Relaxed structures: I4/mmm In(101) on R-3m Al4C3(0001)

7 cells of In(101) on 7 of Al4C3(0001), with [3-1-3] along [41-50]; the film is strained by +0.7% and +0.1% in the plane and −0.5% along its normal. The learned potential PET-MAD placed the film on the substrate, for up to three pairs of terminations. DFT then relaxed up to 6 Å on each side of the interface, with the rest of the substrate held and the rest of the film rigid, and the same atoms of each slab alone.

The interface (Al84C63In35), relaxed in r2SCAN+rVV10:
182
Lattice="-1.6652 8.6527 0 -6.6608 -5.7685 0 0 0 50.4" pbc="T T F"
Al -6.663 -3.85 7.041
Al -4.997 -0.966 7.041
Al -1.667 -0.966 7.041
Al -6.662 1.918 7.041
Al -3.332 1.918 7.041
Al -4.997 4.802 7.041
Al -1.667 4.802 7.041
C -4.997 -2.89 7.278
C -6.663 -0.005 7.278
C -3.332 -0.005 7.278
C -4.997 2.879 7.278
C -1.667 2.879 7.278
C -3.332 5.763 7.278
C -1.667 8.647 7.278
Al -4.994 -2.888 9.22
Al -6.659 -0.004 9.22
Al -3.329 -0.004 9.22
Al -8.324 2.881 9.22
Al -4.994 2.881 9.22
Al -1.663 2.881 9.22
Al -3.329 5.765 9.22
C -6.661 -3.849 10.226
C -4.996 -0.965 10.226
C -1.665 -0.965 10.226
C -6.661 1.919 10.226
C -3.33 1.919 10.226
C -4.996 4.804 10.226
C -1.665 4.804 10.226
Al -6.66 -1.928 11.208
Al -3.329 -1.928 11.208
Al -4.994 0.957 11.208
Al -1.664 0.957 11.208
Al -6.66 3.841 11.208
Al -3.329 3.841 11.208
Al -1.664 6.725 11.208
C -6.661 -1.923 13.117
C -3.33 -1.923 13.117
C -4.996 0.961 13.117
C -1.665 0.961 13.117
C -6.661 3.846 13.117
C -3.33 3.846 13.117
C -1.665 6.73 13.117
Al -6.661 -3.846 13.454
Al -4.996 -0.961 13.454
Al -1.665 -0.961 13.454
Al -6.661 1.923 13.454
Al -3.33 1.923 13.454
Al -4.996 4.807 13.454
Al -1.665 4.807 13.454
Al -6.661 -1.923 15.273
Al -3.33 -1.923 15.273
Al -4.996 0.961 15.273
Al -1.665 0.961 15.273
Al -6.661 3.846 15.273
Al -3.33 3.846 15.273
Al -1.665 6.73 15.273
C -6.661 -3.846 15.61
C -4.996 -0.961 15.61
C -1.665 -0.961 15.61
C -6.661 1.923 15.61
C -3.33 1.923 15.61
C -4.996 4.807 15.61
C -1.665 4.807 15.61
Al -6.661 -3.846 17.522
Al -4.996 -0.961 17.522
Al -1.665 -0.961 17.522
Al -6.661 1.923 17.522
Al -3.33 1.923 17.522
Al -4.996 4.807 17.522
Al -1.665 4.807 17.522
C -6.661 -1.923 18.513
C -3.33 -1.923 18.513
C -4.996 0.961 18.513
C -1.665 0.961 18.513
C -6.661 3.846 18.513
C -3.33 3.846 18.513
C -1.665 6.73 18.513
Al -4.996 -2.884 19.504
Al -6.661 0 19.504
Al -3.33 0 19.504
Al 0 0 19.504
Al -4.996 2.884 19.504
Al -1.665 2.884 19.504
Al -3.33 5.768 19.504
C -4.996 -2.884 21.416
C -6.661 0 21.416
C -3.33 0 21.416
C 0 0 21.416
C -4.996 2.884 21.416
C -1.665 2.884 21.416
C -3.33 5.768 21.416
Al -6.661 -1.923 21.754
Al -3.33 -1.923 21.754
Al -4.996 0.961 21.754
Al -1.665 0.961 21.754
Al -6.661 3.846 21.754
Al -3.33 3.846 21.754
Al -1.665 6.73 21.754
Al -4.996 -2.884 23.572
Al -6.661 0 23.572
Al -3.33 0 23.572
Al 0 0 23.572
Al -4.996 2.884 23.572
Al -1.665 2.884 23.572
Al -3.33 5.768 23.572
C -6.661 -1.923 23.909
C -3.33 -1.923 23.909
C -4.996 0.961 23.909
C -1.665 0.961 23.909
C -6.661 3.846 23.909
C -3.33 3.846 23.909
C -1.665 6.73 23.909
Al -6.662 -1.92 25.821
Al -3.33 -1.923 25.822
Al -4.994 0.964 25.822
Al -1.667 0.964 25.822
Al -6.66 3.846 25.822
Al -3.331 3.848 25.822
Al -1.665 6.733 25.821
C -4.994 -2.883 26.817
C -6.66 0.003 26.815
C -3.33 0.004 26.819
C 0.001 0.001 26.819
C -4.994 2.887 26.821
C -1.665 2.888 26.817
C -3.332 5.771 26.819
Al -6.662 -3.842 27.807
Al -4.999 -0.958 27.808
Al -1.67 -0.958 27.811
Al -6.661 1.922 27.813
Al -3.331 1.93 27.814
Al -4.997 4.81 27.815
Al -1.667 4.813 27.81
C -6.666 -3.84 29.743
C -5.003 -0.956 29.743
C -1.672 4.816 29.745
C -1.674 -0.952 29.75
C -6.668 1.926 29.753
C -3.334 1.933 29.754
C -5.003 4.814 29.755
Al -5.007 -2.875 30.038
Al -6.666 0.001 30.048
Al -3.342 0.007 30.034
Al -0.007 0.009 30.032
Al -5.005 2.889 30.046
Al -1.664 2.893 30.039
Al -3.333 5.779 30.041
In -1.664 -0.937 32.534
In -6.701 1.884 32.542
In -3.362 1.902 32.515
In -4.976 4.805 32.462
In -6.628 -3.825 32.599
In -4.989 -0.966 32.584
In -1.68 4.741 32.553
In -6.435 -5.121 35.437
In -6.034 -1.872 35.401
In -2.825 -0.639 35.426
In -5.535 1.392 35.383
In -2.496 2.647 35.393
In -1.956 5.944 35.391
In -5.034 4.77 35.48
In -7.143 -3.195 38.045
In -4.051 -1.959 38.045
In -0.958 -0.723 38.045
In -6.667 0.101 38.045
In -3.575 1.337 38.045
In -6.191 3.398 38.045
In -3.099 4.634 38.045
In -5.223 -3.494 40.658
In -4.747 -0.198 40.658
In -1.654 1.038 40.658
In -7.364 1.862 40.658
In -4.271 3.098 40.658
In -1.179 4.335 40.658
In -3.795 6.395 40.658
In -6.408 -5.02 43.354
In -5.932 -1.724 43.354
In -2.839 -0.488 43.354
In -5.456 1.572 43.354
In -2.363 2.808 43.354
In -4.98 4.869 43.354
In -1.888 6.105 43.354

The strained slab of I4/mmm In(101) alone (In35), relaxed in r2SCAN+rVV10:
35
Lattice="-1.6652 8.6527 0 -6.6608 -5.7685 0 0 0 24" pbc="T T F"
In -5.399 -3.839 6.695
In -4.923 -0.542 6.696
In -1.83 0.694 6.695
In -7.538 1.517 6.694
In -4.446 2.755 6.696
In -1.355 3.99 6.696
In -3.972 6.052 6.694
In -6.5 -5.179 9.36
In -6.024 -1.882 9.36
In -2.931 -0.645 9.361
In -5.549 1.415 9.36
In -2.455 2.65 9.361
In -5.072 4.711 9.36
In -1.98 5.947 9.36
In -4.079 -2.086 11.989
In -0.987 -0.85 11.989
In -6.696 -0.025 11.989
In -3.603 1.211 11.989
In -0.511 2.447 11.989
In -6.22 3.271 11.989
In -3.128 4.507 11.989
In -5.251 -3.621 14.602
In -4.776 -0.325 14.602
In -1.683 0.911 14.602
In -7.392 1.735 14.602
In -4.3 2.972 14.602
In -1.207 4.208 14.602
In -3.824 6.268 14.602
In -6.436 -5.147 17.299
In -5.96 -1.851 17.299
In -2.868 -0.615 17.299
In -5.485 1.445 17.299
In -2.392 2.681 17.299
In -5.009 4.742 17.299
In -1.916 5.978 17.299
